Relaxed structures: amorphous SiO2/HfO2 with an oxide layer of 75% Zr and 25% V

Each slab has the added oxide between SiO2 below and HfO2 above. Learned potentials melted, quenched and relaxed it. DFT then relaxed only its middle, for up to 12 steps.

A slab (Hf24O113Si24V2Zr6), relaxed in r2SCAN:
169
Lattice="10.5 0 0 0 10.5 0 0 0 29" pbc="T T F"
O 3.533 9.895 5.037
O 1.272 0.677 5.126
O 3.287 2.171 5.093
O 3.229 7.18 5.387
O 9.991 2.781 5.48
Si 2.821 0.724 5.64
O 2.45 4.68 5.604
O 9.232 0.253 5.829
O 5.011 3.895 5.781
Si 0.002 1.269 5.887
O 7.404 2.807 5.937
Si 3.462 3.5 6
Si 3.416 8.642 6.068
Si 2.376 6.126 6.298
Si 8.826 3.444 6.408
O 8.62 5.064 6.507
O 0.836 6.633 6.46
Si 6.089 3.212 6.784
O 1.993 8.897 6.864
O 4.726 8.61 7.001
O 7.237 9.408 6.955
Si 8.752 9.887 7.129
O 3.221 0.674 7.246
O 6.768 6.92 7.201
O 9.786 8.64 7.301
O 0.48 1.343 7.447
Si 0.744 7.982 7.39
O 5.498 1.942 7.606
O 3.233 3.182 7.599
Si 7.53 5.58 7.623
Si 6.188 8.374 7.619
O 6.457 4.384 7.836
O 3.021 6.167 7.813
O 9.069 2.975 7.95
Si 3.953 1.817 8.148
O 8.807 0.345 8.448
Si 9.789 1.639 8.507
O 1.066 7.423 8.923
O 8.379 5.816 8.962
Si 2.266 6.356 9.229
O 6.068 8.722 9.197
O 3.921 1.64 9.711
O 10.181 1.795 10.043
O 2.255 4.877 9.957
Si 8.45 5.638 10.556
O 3.011 6.972 10.609
O 3.858 9.342 10.601
Si 5.444 9.286 10.595
O 5.837 0.386 11.043
Si 4.734 1.637 11.115
O 9.607 4.623 11.074
O 6.997 5.16 11.082
O 8.739 7.111 11.14
O 5.756 2.872 11.284
Si 3.008 5.447 11.337
O 1.104 10.473 11.3
Si 0.166 1.25 11.493
Zr 2.193 8.885 11.688
O 4.481 5.039 11.771
O 6.285 8.609 11.785
Si 5.942 4.327 11.945
O 0.62 7.695 12.021
O 0.964 2.524 12.142
O 3.586 1.653 12.222
O 9.412 0.923 12.526
O 2.005 5.312 12.546
Si 9.598 7.487 12.466
Zr 0.264 4.393 12.682
Zr 7.358 9.994 12.76
O 8.914 8.798 13.108
O 9.538 6.099 13.42
O 6.476 4.232 13.486
O 2.869 8.79 13.48
O 7.204 1.489 13.748
V 2.59 2.278 13.682
O 1.931 0.945 14.227
O 9.346 3.575 14.218
O 1.401 3.513 14.379
Zr 9.121 1.626 14.505
O 4.083 2.643 14.549
O 6.588 9.534 14.454
Hf 7.951 5.294 14.668
O 7.087 6.978 14.748
Si 3.381 8.814 15.01
Zr 6.06 2.628 15.137
O 4.647 7.795 15.111
Si 6.2 8.202 15.3
O 4.049 10.298 15.272
O 7.924 1.767 16.102
Hf 0.264 4.035 16.075
O 6.817 4.276 16.117
O 2.286 8.565 16.139
O 0.104 1.773 16.157
O 1.668 5.288 16.269
O 9.168 5.299 16.272
Si 4.104 0.606 16.643
O 5.408 1.525 16.719
O 2.786 1.591 16.838
O 6.568 8.482 16.84
V 1.233 1.511 17.495
O 1.095 10.333 17.832
O 1.126 3.383 17.86
O 3.839 3.877 17.922
O 3.925 10.06 17.885
O 9.146 3.358 17.977
Hf 7.796 4.958 18.049
Zr 2.358 5.229 18.12
O 3.591 6.939 18.09
O 0.955 6.987 18.061
O 8.99 10.312 18.058
Hf 7.865 1.628 18.158
Hf 2.25 8.509 18.154
O 8.53 6.936 18.313
Hf 7.619 8.803 18.465
O 6.718 3.147 18.786
O 6.606 0.241 18.867
O 6.089 5.543 18.984
O 0.881 1.61 19.404
Hf 4.876 3.544 19.484
Hf 10.181 6.9 19.59
Hf 10.279 10.342 19.647
Hf 10.318 3.436 19.653
O 0.92 5.131 19.729
Hf 4.83 6.898 19.651
O 6.091 8.466 19.713
Hf 4.873 10.294 19.677
O 0.893 8.693 19.802
O 4.106 1.67 19.999
O 8.873 5.033 20.002
O 8.915 1.654 20.056
O 3.556 8.687 20.061
O 3.692 5.179 20.151
O 8.901 8.706 20.15
O 4.835 3.403 21.746
O 4.836 6.904 21.742
O 4.834 10.405 21.746
O 10.088 3.397 21.762
O 10.087 6.899 21.763
O 10.086 10.396 21.76
O 2.31 3.403 21.944
O 2.307 6.902 21.94
O 2.307 10.399 21.941
O 7.561 3.405 21.951
O 7.563 6.907 21.951
O 7.559 10.409 21.953
Hf 3.427 1.652 22.227
Hf 8.678 1.655 22.247
Hf 3.426 5.154 22.227
Hf 8.678 5.155 22.247
Hf 3.425 8.652 22.225
Hf 8.677 8.658 22.245
Hf 0.847 3.399 23.342
Hf 6.088 3.406 23.334
Hf 0.846 6.9 23.341
Hf 6.088 6.907 23.331
Hf 0.845 10.398 23.34
Hf 6.086 10.408 23.334
O 10.055 1.649 23.715
O 4.796 1.659 23.703
O 10.05 5.148 23.72
O 4.795 5.16 23.701
O 4.795 8.657 23.699
O 10.05 8.656 23.719
O 1.997 1.649 23.759
O 7.238 1.659 23.769
O 1.993 5.154 23.759
O 7.235 5.157 23.764
O 1.994 8.647 23.759
O 7.235 8.658 23.765

A slab (Hf24O113Si24V2Zr6), relaxed in r2SCAN:
169
Lattice="10.5 0 0 0 10.5 0 0 0 29" pbc="T T F"
O 6.418 1.572 5.123
O 6.151 4.342 5.149
O 4.098 6.416 5.124
O 1.29 6.825 5.168
O 8.534 3.008 5.296
O 9.166 7.465 5.269
O 7.341 9.453 5.43
O 0.769 2.7 5.695
Si 6.956 3.012 5.692
O 6.619 6.899 5.7
O 4.811 10.078 5.688
O 10.021 4.987 5.758
Si 5.498 5.743 5.756
Si 6.309 0.128 5.882
Si 10.364 6.546 5.898
Si 2.75 7.057 5.863
Si 7.791 7.989 5.983
Si 9.867 3.431 6.104
O 2.774 8.665 6.094
O 2.642 0.963 6.153
Si 3.431 10.082 6.517
Si 2.055 2.389 6.651
O 3.116 3.634 6.672
O 6.863 2.955 7.326
O 5.06 5.32 7.263
O 2.64 6.227 7.257
O 6.517 0.387 7.467
O 10.346 6.828 7.51
Si 3.524 4.917 7.616
O 8.091 8.083 7.591
O 9.66 3.035 7.678
O 3.594 10.123 8.123
O 1.585 2.335 8.209
Si 6.589 1.735 8.353
Si 9.029 7.041 8.43
O 10.322 0.359 8.502
O 8.13 5.674 8.604
Si 0.049 2.013 8.662
O 3.548 4.399 9.124
O 5.214 2.172 9.161
O 7.747 1.434 9.443
O 9.672 8.079 9.52
Si 10.342 9.583 9.589
Si 2.959 10.057 9.627
O 6.109 4.516 9.743
Si 4.788 3.616 9.83
O 1.48 9.271 9.775
Si 7.521 5.162 10.039
O 10.406 2.406 10.222
O 2.593 0.94 10.352
O 8.57 4.138 10.65
O 4.114 9.456 10.713
O 9.364 10.197 10.752
Si 8.06 0.662 10.852
O 7.357 6.371 11.124
O 6.714 10.328 11.236
O 4.332 3.567 11.344
Si 9.464 3.04 11.405
Si 5.243 9.994 11.82
O 8.462 1.834 11.906
Hf 2.362 0.638 12.295
O 9.631 6.53 12.45
O 4.567 0.813 12.502
O 10.326 3.707 12.575
Si 8.026 6.301 12.616
O 2.435 2.441 12.703
Si 3.463 3.729 12.678
O 2.466 4.972 12.851
O 0.502 0.228 13.05
O 5.377 8.982 13.065
O 7.752 4.896 13.396
Zr 0.489 5.42 13.427
O 7.212 7.31 13.64
O 4.586 3.37 13.831
O 4.511 6.78 14.091
Si 5.764 7.844 14.154
O 2.963 10.426 14.208
Zr 4.399 1.536 14.54
O 1.666 6.807 14.493
V 10.402 0.005 14.625
O 8.727 0.212 14.662
O 9.556 6.247 15.036
Si 3.175 6.649 15.019
O 2.632 2.588 15.103
O 0.473 9.002 15.305
O 0.659 4.297 15.371
Zr 7.965 4.947 15.368
O 8.416 3.066 15.518
O 6.025 1.104 15.738
O 5.919 8.286 15.716
O 0.658 1.023 15.803
O 3.259 5.161 15.766
V 2.138 3.838 15.961
O 3.312 7.902 16.093
Zr 2.53 9.791 16.092
Hf 7.928 1.358 16.18
O 3.655 0.949 16.445
O 6.29 5.035 16.379
Zr 10.31 7.322 16.495
O 9.124 0.217 17.38
O 9.11 5.596 17.511
O 8.893 8.207 17.491
O 1.68 3.049 17.581
Hf 5.193 8.027 17.595
O 1.182 6.256 17.659
O 3.911 9.609 17.844
O 1.301 9.814 17.757
Hf 5.149 0.912 17.859
O 9.623 2.815 17.914
O 4.495 2.969 17.9
O 4.088 6.294 17.936
Hf 0.366 1.14 17.956
O 7.037 1.81 18.124
Hf 5.441 4.793 18.139
Hf 0.247 4.536 18.221
O 6.452 9.687 18.318
O 6.508 6.827 18.573
Hf 8.375 9.592 18.917
O 7.046 4.395 19.294
Hf 8.225 6.252 19.273
Hf 8.254 2.774 19.398
Zr 3.006 2.87 19.377
Hf 2.68 6.42 19.418
O 1.713 1.169 19.465
Hf 2.618 9.63 19.466
O 1.691 4.559 19.625
O 4.29 1.063 19.728
O 1.561 8.014 19.692
O 9.366 0.918 19.755
O 4.113 8.056 19.822
O 9.503 4.534 19.856
O 4.212 4.558 19.89
O 9.123 7.963 19.909
O 2.996 2.763 21.489
O 8.246 2.763 21.492
O 2.996 6.265 21.49
O 8.246 6.264 21.492
O 2.997 9.763 21.489
O 8.246 9.761 21.491
O 0.274 2.76 21.692
O 5.525 2.762 21.687
O 0.274 6.26 21.69
O 5.525 6.261 21.686
O 0.275 9.761 21.689
O 5.524 9.763 21.686
Hf 4.413 1.013 21.974
Hf 9.663 1.008 21.977
Hf 4.413 4.513 21.973
Hf 9.662 4.51 21.978
Hf 4.412 8.012 21.972
Hf 9.662 8.01 21.977
Hf 1.749 2.76 23.077
Hf 6.999 2.761 23.077
Hf 1.75 6.259 23.077
Hf 6.999 6.261 23.077
Hf 1.751 9.759 23.076
Hf 6.998 9.761 23.076
O 3.046 1.012 23.446
O 8.295 1.01 23.449
O 3.045 4.512 23.445
O 3.046 8.012 23.448
O 0.605 1.009 23.502
O 5.853 1.013 23.499
O 0.604 4.51 23.505
O 5.854 4.513 23.5
O 8.294 4.513 23.451
O 0.606 8.01 23.502
O 5.854 8.012 23.498
O 8.295 8.012 23.451

A slab (Hf24O113Si24V2Zr6), relaxed in r2SCAN:
169
Lattice="10.5 0 0 0 10.5 0 0 0 29" pbc="T T F"
O 2.559 4.74 5.035
O 4.433 6.752 5.049
O 5.259 4.156 5.105
O 10.474 4.151 5.372
Si 4.066 5.213 5.483
O 2.59 8.597 5.482
O 5.133 9.379 5.545
O 5.955 1.586 5.59
O 7.864 3.404 5.783
O 10.284 9.016 5.76
Si 4.122 8.143 5.888
Si 6.244 3.152 5.969
Si 1.242 4.993 5.987
O 0.971 6.608 6.018
O 7.634 10.082 6.046
Si 6.064 0.06 6.203
Si 1.165 8.214 6.189
Si 9.262 3.897 6.447
Si 8.955 9.348 6.686
O 3.843 5.244 7.082
O 9.126 5.378 7.089
O 8.441 7.936 7.259
O 5.896 3.523 7.515
O 1.379 4.453 7.539
O 4.256 7.725 7.486
O 5.434 0.229 7.703
O 9.848 2.943 7.662
O 1.408 8.662 7.723
O 6.817 6.023 7.863
Si 8.358 6.497 7.939
O 9.446 10.3 7.9
Si 3.867 6.323 8.276
Si 0.545 3.571 8.636
Si 6.134 4.733 8.577
O 2.458 6.559 9.001
Si 5.652 0.756 9.235
O 1.789 2.697 9.196
Si 1.762 8.02 9.16
O 7.312 0.805 9.295
O 4.871 5.485 9.288
Si 8.776 0.063 9.418
O 4.653 2.094 9.486
O 7.352 4.194 9.528
O 8.74 6.419 9.583
O 10.144 4.273 9.793
O 0.377 7.865 9.934
O 2.808 8.893 9.96
Si 3.11 2.341 10.127
O 8.547 9.057 10.075
Si 8.679 4.746 10.261
O 5.062 10.131 10.256
O 9.827 0.848 10.387
Si 9.41 7.78 10.541
O 2.744 0.866 10.636
Si 3.557 9.999 10.841
O 3.108 3.437 11.325
O 8.443 4.571 11.791
O 6.74 0.944 11.861
Si 10.425 1.139 11.923
O 0.848 2.449 11.972
O 9.334 7.152 11.958
Si 1.87 3.641 12.429
O 1.124 5.062 12.374
O 3.376 9.626 12.399
O 0.768 10.345 12.451
O 9.197 1.468 12.9
O 1.503 7.853 12.928
Si 1.91 9.38 13.087
V 7.488 1.008 13.241
Si 7.91 4.491 13.335
Zr 0.161 6.509 13.456
O 7.252 3.019 13.605
O 7.95 9.831 13.638
O 6.753 5.555 13.654
O 2.46 3.457 13.942
O 9.278 4.865 14.167
O 6.111 1.004 14.547
O 9.421 7.794 14.573
O 2.115 9.617 14.701
Si 8.097 8.675 14.792
O 6.581 8.026 14.871
O 1.029 5.783 15.326
Zr 6.016 3.045 15.388
O 4.63 4.822 15.511
Zr 6.247 6.152 15.526
Zr 2.447 4.38 15.693
O 7.406 4.431 15.961
V 3.081 9.143 16.078
O 3.919 7.666 16.16
Zr 9.49 4.983 16.262
O 8.025 9.485 16.259
O 4.29 10.224 16.262
Hf 6.362 0.113 16.352
O 4.477 2.275 16.371
O 0.673 3.423 16.364
O 7.389 1.878 16.493
O 8.104 6.635 16.559
O 2.262 9.088 17.655
O 2.754 3.899 17.835
O 10.126 6.128 17.947
O 6.023 8.899 17.931
O 9.255 3.764 17.971
O 5.863 6.32 17.955
Zr 7.82 7.835 18.126
O 5.974 0.971 18.23
O 9.593 1.222 18.21
O 2.414 1.328 18.154
Hf 0.718 2.511 18.173
O 6.036 3.557 18.203
O 2.56 6.547 18.223
O 9.647 8.761 18.217
Hf 4.243 2.481 18.342
Hf 4.343 7.596 18.341
Hf 7.748 2.416 18.471
Hf 0.834 7.689 18.532
O 0.805 3.927 19.632
Hf 6.049 5.028 19.61
Hf 2.571 5.057 19.618
Hf 9.519 5.068 19.643
O 4.144 9.156 19.648
Hf 5.978 10.186 19.728
Hf 9.571 10.303 19.658
Hf 2.481 10.475 19.659
O 7.882 6.491 19.828
O 7.761 9.231 19.798
O 4.248 3.949 19.895
O 0.91 9.176 19.914
O 7.799 3.946 19.97
O 0.784 1.207 20.129
O 4.244 1.188 20.094
O 7.774 1.199 20.118
O 4.363 6.474 20.077
O 0.769 6.459 20.156
O 2.543 0.077 21.763
O 6.042 0.077 21.763
O 9.545 0.077 21.763
O 2.542 5.328 21.761
O 6.043 5.328 21.762
O 9.544 5.328 21.76
O 2.543 2.602 21.955
O 6.043 2.603 21.957
O 9.541 2.603 21.955
O 2.542 7.854 21.953
O 6.043 7.854 21.956
O 9.542 7.853 21.955
Hf 0.791 1.488 22.245
Hf 4.292 1.488 22.246
Hf 7.792 1.488 22.246
Hf 0.792 6.738 22.243
Hf 4.292 6.739 22.244
Hf 7.792 6.739 22.244
Hf 2.543 4.074 23.344
Hf 6.043 4.074 23.345
Hf 9.543 4.075 23.344
Hf 2.543 9.324 23.345
Hf 6.043 9.324 23.346
Hf 9.544 9.324 23.346
O 0.793 0.118 23.72
O 4.293 0.118 23.721
O 7.792 0.117 23.72
O 0.791 5.368 23.718
O 4.292 5.368 23.718
O 7.794 5.368 23.717
O 0.792 2.927 23.767
O 4.293 2.927 23.77
O 7.792 2.926 23.773
O 0.793 8.176 23.769
O 4.292 8.176 23.77
O 7.793 8.176 23.771

A slab (Hf24O113Si24V2Zr6), relaxed in r2SCAN:
169
Lattice="10.5 0 0 0 10.5 0 0 0 29" pbc="T T F"
O 8.712 0.802 5.046
O 3.571 0.845 5.213
O 0.924 1.578 5.161
O 3.072 6.178 5.202
O 9.361 3.34 5.288
O 2.744 3.464 5.302
O 6.132 10.405 5.444
O 8.337 8.736 5.487
Si 9.87 1.815 5.626
O 0.664 5.128 5.609
Si 2.43 1.911 5.73
O 8.807 6.131 5.697
O 4.128 8.732 5.672
Si 7.721 10.218 5.79
Si 2.249 4.91 5.85
Si 9.651 4.77 6.032
Si 4.583 10.281 5.971
Si 3.612 7.319 6.258
Si 8.448 7.494 6.528
O 4.711 6.505 7.136
O 9.931 1.533 7.229
O 7.008 7.413 7.222
O 2.352 7.602 7.268
O 2.51 1.845 7.357
O 7.852 10.403 7.402
O 2.392 4.998 7.475
O 4.439 0.126 7.574
O 9.295 4.494 7.604
O 9.434 7.773 7.806
O 7.606 2.42 7.898
O 6.715 4.896 7.986
Si 6.062 6.389 7.997
Si 8.604 1.15 8.083
Si 2.115 6.365 8.307
Si 3.667 1.329 8.376
Si 7.96 3.932 8.357
O 4.771 2.489 8.752
O 0.628 6.298 8.896
Si 9.838 7.165 9.249
O 5.905 6.831 9.545
O 8.927 1.093 9.621
O 2.934 0.831 9.689
O 2.954 6.411 9.709
Si 5.792 3.096 9.916
O 7.406 3.609 9.898
O 8.833 6.142 10.057
O 10.104 8.408 10.245
O 5.022 4.473 10.296
Si 5.593 5.892 10.825
O 0.588 0.922 10.943
Si 2.18 0.875 11.101
Si 9.483 1.034 11.13
O 5.811 2.035 11.165
Si 2.918 6.279 11.335
Si 8.433 6.075 11.672
Si 9.496 8.788 11.718
O 8.738 10.195 11.675
O 6.859 5.671 11.798
O 4.463 6.526 11.782
O 2.555 9.969 11.777
O 2.693 2.174 11.932
O 2.468 4.812 11.893
O 9.181 2.214 12.143
O 2.041 7.388 12.077
O 8.534 7.603 12.199
O 9.258 5.072 12.593
Si 5.712 2.332 12.748
Si 3.039 3.54 12.718
Si 1.801 8.869 12.686
O 0.201 9.021 12.739
O 4.698 3.671 12.863
O 6.909 3.111 13.515
O 5.265 1.089 13.63
Zr 9.101 3.41 13.728
O 5.147 8.896 13.92
O 2.229 9.156 14.18
O 2.744 3.456 14.272
Zr 5.918 4.855 14.498
O 6.65 6.683 14.502
O 0.198 3.178 14.776
O 4.272 6.168 15.055
V 5.371 7.734 15.063
Zr 4.993 0.065 15.328
O 7.903 4.309 15.318
O 8.489 1.871 15.441
O 3.29 0.893 15.733
Zr 1.785 2.803 15.865
Zr 1.933 9.78 16.03
O 3.731 8.487 16.141
V 7.36 2.786 16.159
O 5.688 4.119 16.295
O 6.174 8.666 16.285
O 0.833 0.988 16.442
O 6.103 1.381 16.396
Hf 2.829 6.625 16.523
O 1.738 4.831 16.558
O 1.202 7.932 16.56
O 7.52 2.942 17.899
O 4.475 6.346 17.977
O 2.137 2.772 18.062
O 7.098 6.492 18.195
O 2.065 9.883 18.183
O 4.777 10.037 18.25
O 10.157 2.969 18.3
O 7.287 9.982 18.281
Zr 5.956 4.75 18.382
O 10.033 6.387 18.354
O 2.023 6.501 18.419
Hf 6.142 8.313 18.444
O 10.061 9.891 18.375
Hf 0.786 1.141 18.544
O 4.915 2.902 18.478
Hf 0.846 4.693 18.522
Hf 6.047 1.151 18.571
Hf 0.751 8.167 18.667
Hf 8.584 6.414 19.75
Hf 3.402 2.863 19.774
Hf 8.752 2.971 19.783
O 7.498 4.606 19.813
Hf 3.452 6.448 19.847
Hf 3.418 9.927 19.785
Hf 8.649 9.958 19.802
O 2.283 4.597 19.945
O 2.255 1.148 20.006
O 7.525 1.315 19.961
O 7.518 8.197 19.976
O 4.815 8.133 20.113
O 2.256 8.231 20.105
O 10.035 1.202 20.237
O 4.819 4.83 20.179
O 4.787 1.116 20.267
O 10.034 4.674 20.258
O 9.989 8.161 20.283
O 3.641 2.926 21.907
O 8.895 2.944 21.906
O 3.646 6.415 21.912
O 8.898 6.444 21.905
O 3.64 9.938 21.916
O 8.893 9.933 21.914
O 0.918 2.937 22.108
O 6.17 2.935 22.094
O 0.925 6.438 22.105
O 6.171 6.431 22.096
O 0.919 9.935 22.12
O 6.165 9.936 22.11
Hf 5.049 1.187 22.396
Hf 10.306 1.187 22.398
Hf 5.05 4.682 22.39
Hf 10.306 4.69 22.392
Hf 5.057 8.181 22.394
Hf 10.306 8.185 22.403
Hf 2.39 2.933 23.495
Hf 7.634 2.939 23.486
Hf 2.389 6.429 23.497
Hf 7.639 6.435 23.486
Hf 2.39 9.933 23.504
Hf 7.637 9.937 23.494
O 1.239 1.188 23.929
O 3.68 1.186 23.872
O 6.487 1.192 23.919
O 8.926 1.193 23.86
O 1.236 4.688 23.924
O 3.679 4.673 23.866
O 6.485 4.686 23.916
O 8.926 4.694 23.857
O 1.241 8.179 23.934
O 3.681 8.177 23.86
O 6.49 8.183 23.918
O 8.929 8.186 23.87

A slab (Hf24O113Si24V2Zr6), relaxed in r2SCAN:
169
Lattice="10.5 0 0 0 10.5 0 0 0 29" pbc="T T F"
O 4.519 5.859 5.013
O 4.384 8.617 5.114
O 6.736 7.377 5.152
O 4.951 3.143 5.347
O 5.227 0.574 5.549
O 8.844 5.83 5.49
Si 5.155 7.275 5.536
O 8.979 3.137 5.689
O 2.621 10.382 5.802
O 0.638 4.596 5.946
Si 4.517 4.554 6.004
Si 4.161 9.939 6.021
Si 8.043 7.101 6.087
O 9.036 8.365 6.149
O 8.569 0.456 6.195
Si 9.541 4.578 6.206
O 1.422 2.11 6.257
Si 5.426 1.963 6.364
Si 8.461 1.982 6.711
O 3.075 4.313 6.697
Si 1.598 0.597 6.837
Si 1.624 3.633 6.811
O 6.899 2.22 6.93
Si 9.264 9.726 6.985
O 0.322 10.137 7.03
O 5.689 4.797 7.111
O 5.017 7.252 7.162
O 7.51 6.721 7.584
O 4.508 1.939 7.718
O 4.37 9.854 7.66
O 9.303 4.631 7.839
Si 6.006 6.187 7.883
O 9.339 2.092 8.092
O 2.257 0.732 8.316
O 1.1 3.578 8.364
Si 3.866 0.668 8.502
O 8.564 9.489 8.453
Si 10.008 3.449 8.724
O 5.69 6.174 9.453
Si 8.053 9.471 9.956
O 4.137 0.549 10.109
O 6.751 8.525 10.075
O 7.616 0.469 10.344
O 9.839 3.675 10.273
Si 6.397 7.052 10.602
O 7.784 6.265 10.954
O 9.211 8.957 10.973
O 6.752 2.64 11.496
Si 3.735 0.686 11.695
Si 7.694 1.349 11.681
Si 9.891 3.267 11.82
O 2.108 0.669 11.902
O 9.231 1.794 11.941
O 5.528 7.155 11.967
O 5.245 4.656 12.076
O 4.26 2.149 12.198
Si 8.471 5.889 12.348
Si 5.528 3.109 12.453
O 0.8 3.446 12.525
O 8.837 4.327 12.513
Si 9.667 8.524 12.458
O 9.73 6.886 12.573
O 4.294 10.015 12.693
O 0.521 9.289 12.844
O 7.107 0.521 12.936
Si 5.605 5.93 13.031
Si 1.334 0.144 13.232
O 7.252 5.883 13.498
O 8.536 8.871 13.556
O 5.976 3.185 14.018
O 0.567 1.242 14.136
V 7.251 9.844 14.236
O 4.784 5.875 14.366
O 5.995 8.788 14.385
O 2.445 10.26 14.366
Zr 1.119 3.358 14.516
V 4.191 9.697 14.535
O 8.567 2.313 14.899
Zr 7.934 4.133 14.941
O 9.982 4.62 14.857
O 3.737 8.127 15.008
O 5.182 0.596 15.05
O 2.927 2.427 15.166
O 1.748 5.269 15.456
O 7.858 10.286 15.736
Zr 4.984 2.563 15.812
Zr 3.468 6.171 15.886
Hf 2.034 0.892 16.243
O 0.451 2.568 16.3
Zr 9.321 1.209 16.357
O 6.667 3.536 16.424
O 4.016 4.33 16.581
O 3.493 10.07 16.581
O 0.396 10.264 16.602
O 8.434 5.199 16.676
Zr 0.025 5.244 16.775
O 3.277 7.111 17.657
O 0.636 6.908 17.803
O 5.012 2.2 17.874
O 8.672 2.306 17.939
O 2.343 1.688 18.111
O 5.759 10.259 18.128
O 8.88 10.349 18.128
O 1.556 4.318 18.226
O 5.772 7.692 18.24
O 8.878 7.836 18.19
Hf 4.093 9.038 18.241
Hf 7.454 4.02 18.287
Hf 0.072 9.09 18.308
Hf 3.656 3.733 18.536
O 5.524 4.605 18.683
O 9.574 4.62 18.681
Hf 7.297 9.082 18.667
O 2.07 9.243 18.798
Si 0.468 4.176 19.421
Hf 2.117 6.882 19.537
Hf 5.547 1.23 19.629
O 0.207 0.185 19.746
Hf 8.922 1.256 19.713
O 7.454 5.545 19.692
Hf 5.477 6.346 19.731
Hf 2.166 0.769 19.844
O 3.498 5.383 19.771
Hf 9.183 6.566 19.756
O 3.994 10.448 19.874
O 7.295 2.714 20.043
O 7.303 0.13 20.081
O 3.893 7.851 20.141
O 3.822 2.534 20.202
O 0.32 2.757 20.151
O 0.257 7.993 20.167
O 0.577 5.502 20.318
O 7.415 7.934 20.278
O 2.101 1.522 21.847
O 5.593 1.52 21.848
O 9.088 1.52 21.849
O 2.097 6.778 21.822
O 5.59 6.773 21.826
O 9.089 6.775 21.823
O 2.097 4.048 22.032
O 5.593 4.046 22.042
O 9.093 4.045 22.037
O 2.1 9.305 22.02
O 5.602 9.303 22.023
O 9.097 9.303 22.021
Hf 0.346 2.934 22.329
Hf 3.844 2.931 22.334
Hf 7.342 2.932 22.335
Hf 0.348 8.188 22.3
Hf 3.849 8.186 22.302
Hf 7.348 8.185 22.304
Hf 2.1 0.264 23.424
Hf 5.6 0.264 23.427
Hf 9.098 0.264 23.426
Hf 2.096 5.526 23.411
Hf 5.593 5.526 23.418
Hf 9.095 5.526 23.413
O 0.347 1.56 23.799
O 3.847 1.558 23.808
O 7.342 1.56 23.809
O 0.347 4.379 23.847
O 0.344 6.818 23.772
O 3.842 6.818 23.779
O 7.342 6.819 23.781
O 0.349 9.616 23.838
O 3.851 9.614 23.838
O 7.352 9.615 23.843
O 3.841 4.376 23.854
O 7.345 4.379 23.852
